Relaxed surfaces of NaSr3Fe8As8 (C2/m)

Miller indices refer to the conventional cell with roughly a = 11.2 Å, b = 11.2 Å, c = 7.0 Å, beta = 113.7°. A slab's termination, or an adsorbate's site, needn't be the most stable one. Unless it was free, the lattice is the bulk crystal's, which may come from another functional.

A (001) slab (32 As, 32 Fe, 4 Na and 12 Sr atoms), relaxed in r2SCAN with the first 24 atoms held:
80
Lattice="11.3377 0 0 0 10.9384 0 0 0 28.1677" pbc="T T F"
As 0 2.73 12.323
As 5.669 2.731 12.304
As 2.843 5.464 12.318
As 8.495 5.464 12.318
As 0 8.2 12.304
As 5.669 8.199 12.323
As 2.826 10.934 12.318
As 8.512 10.934 12.318
Sr 2.834 2.729 14.084
Sr 8.503 2.729 14.084
Na 0 5.463 14.084
Sr 5.669 5.463 14.084
Sr 2.834 8.198 14.084
Sr 8.503 8.198 14.084
Sr 0 10.933 14.084
Na 5.669 10.933 14.084
As 5.669 2.728 15.845
As 2.843 5.462 15.85
As 8.495 5.462 15.85
As 0 8.197 15.845
As 2.826 10.932 15.85
As 8.512 10.932 15.85
As 0 2.727 15.863
As 5.669 8.196 15.863
Sr 0 2.563 8.239
Sr 2.936 5.507 8.248
Sr 8.402 5.507 8.249
Na 0 8.306 8.423
As 2.832 2.706 9.4
As 8.507 2.706 9.4
As 0 5.461 9.351
As 2.827 8.243 9.421
As 8.512 8.243 9.421
As 5.669 5.475 9.498
As 0 10.9 9.518
As 5.669 10.935 9.464
Fe 1.445 1.37 10.902
Fe 4.262 1.38 10.851
Fe 7.076 1.381 10.851
Fe 9.892 1.371 10.902
Fe 1.418 4.098 10.899
Fe 4.25 4.072 10.882
Fe 7.088 4.072 10.882
Fe 9.92 4.098 10.899
Fe 1.416 6.825 10.894
Fe 9.922 6.825 10.894
Fe 4.248 6.87 10.892
Fe 7.09 6.87 10.892
Fe 4.262 9.549 10.861
Fe 7.076 9.548 10.861
Fe 1.446 9.557 10.905
Fe 9.892 9.557 10.905
Fe 1.412 1.397 17.32
Fe 4.225 1.366 17.254
Fe 7.112 1.365 17.254
Fe 9.925 1.398 17.32
Fe 1.426 4.064 17.272
Fe 4.259 4.102 17.281
Fe 7.078 4.102 17.281
Fe 9.911 4.064 17.272
Fe 4.262 6.815 17.286
Fe 7.076 6.815 17.286
Fe 1.428 6.872 17.263
Fe 9.909 6.872 17.264
Fe 1.412 9.525 17.311
Fe 9.925 9.525 17.31
Fe 4.225 9.555 17.251
Fe 7.113 9.555 17.252
As 0 5.472 18.646
As 5.669 10.898 18.64
As 2.852 8.237 18.746
As 8.485 8.237 18.746
As -0.001 10.932 18.683
As 2.845 2.705 18.765
As 8.492 2.705 18.765
As 5.669 5.458 18.843
Na 5.669 8.305 19.751
Sr 5.669 2.56 19.935
Sr 2.725 5.503 19.918
Sr 8.614 5.503 19.918
